Relaxed crystal structures

K4VBr6 (Im-3m), relaxed in r2SCAN+U+rVV10:
{"group": "Im-3m", "cell": {"a": 9.175}, "sites": [["K", "8c", 0.25, 0.25, 0.25], ["V", "2a", 0, 0, 0], ["Br", "12e", 0.2928, 0, 0]]}

LiVBr4 (P21/c), relaxed in r2SCAN+U+rVV10:
{"group": "P2_1/c", "cell": {"a": 7.126, "b": 6.375, "c": 7.041, "beta": 114.14}, "sites": [["V", "2a", 0, 0, 0], ["Li", "2d", 0.5, 0, 0.5], ["Br", "4e", 0.8757, 0.3265, 0.1321], ["Br", "4e", 0.3514, 0.1483, 0.1232]]}

Mn2VBr6 (Pnnm), relaxed in r2SCAN+U+rVV10:
{"group": "Pnnm", "cell": {"a": 6.099, "b": 6.496, "c": 11.78}, "sites": [["V", "2a", 0, 0, 0], ["Mn", "4e", 0, 0, 0.3337], ["Br", "4g", 0.2589, 0.336, 0], ["Br", "8h", 0.2633, 0.3407, 0.3348]]}

VMoBr6 (P42/m), relaxed in r2SCAN+U+rVV10:
{"group": "P4_2/m", "cell": {"a": 6.444, "c": 11.676}, "sites": [["Mo", "2a", 0, 0, 0], ["V", "2d", 0.5, 0, 0], ["Br", "4j", 0.2526, 0.6848, 0], ["Br", "8k", 0.2625, 0.1589, 0.1489]]}

VMoBr6 (P42/m), relaxed in r2SCAN:
{"group": "P4_2/m", "cell": {"a": 6.379, "c": 12.525}, "sites": [["Mo", "2a", 0, 0, 0], ["V", "2d", 0.5, 0, 0], ["Br", "4j", 0.2521, 0.6828, 0], ["Br", "8k", 0.2596, 0.1556, 0.1403]]}

VTcBr6 (P42/m), relaxed in r2SCAN+U+rVV10:
{"group": "P4_2/m", "cell": {"a": 6.259, "c": 12.19}, "sites": [["Tc", "2a", 0, 0, 0], ["V", "2d", 0.5, 0, 0], ["Br", "4j", 0.2412, 0.6784, 0], ["Br", "8k", 0.2426, 0.1628, 0.1436]]}

VReBr6 (P42/m), relaxed in r2SCAN+U+rVV10:
{"group": "P4_2/m", "cell": {"a": 6.266, "c": 12.235}, "sites": [["Re", "2a", 0, 0, 0], ["V", "2d", 0.5, 0, 0], ["Br", "4j", 0.24, 0.6781, 0], ["Br", "8k", 0.2411, 0.1626, 0.1433]]}

VTcBr6 (P42/m), relaxed in r2SCAN+U+rVV10:
{"group": "P4_2/m", "cell": {"a": 6.273, "c": 11.649}, "sites": [["V", "2a", 0, 0, 0], ["Tc", "2d", 0.5, 0, 0], ["Br", "4j", 0.2574, 0.6796, 0], ["Br", "8k", 0.2622, 0.1638, 0.1506]]}

Cs3V2Br9 (P63/mmc), relaxed in r2SCAN+U+rVV10:
{"group": "P6_3/mmc", "cell": {"a": 7.525, "c": 18.605}, "sites": [["Cs", "2b", 0, 0, 0.25], ["Cs", "4f", "1/3", "2/3", 0.0785], ["V", "4f", "1/3", "2/3", 0.8429], ["Br", "6h", 0.511, 0.022, 0.25], ["Br", "12k", 0.8283, 0.6566, 0.0882]]}

VReBr6 (Pnnm), relaxed in r2SCAN+U+rVV10:
{"group": "Pnnm", "cell": {"a": 6.101, "b": 6.528, "c": 11.292}, "sites": [["Re", "2a", 0, 0, 0], ["V", "2d", 0.5, 0, 0], ["Br", "4g", 0.2411, 0.6859, 0], ["Br", "8h", 0.2404, 0.1574, 0.1573]]}

VReBr6 (P42/m), relaxed in r2SCAN+U+rVV10:
{"group": "P4_2/m", "cell": {"a": 6.279, "c": 11.673}, "sites": [["V", "2a", 0, 0, 0], ["Re", "2d", 0.5, 0, 0], ["Br", "4j", 0.2585, 0.6794, 0], ["Br", "8k", 0.2635, 0.1638, 0.1506]]}
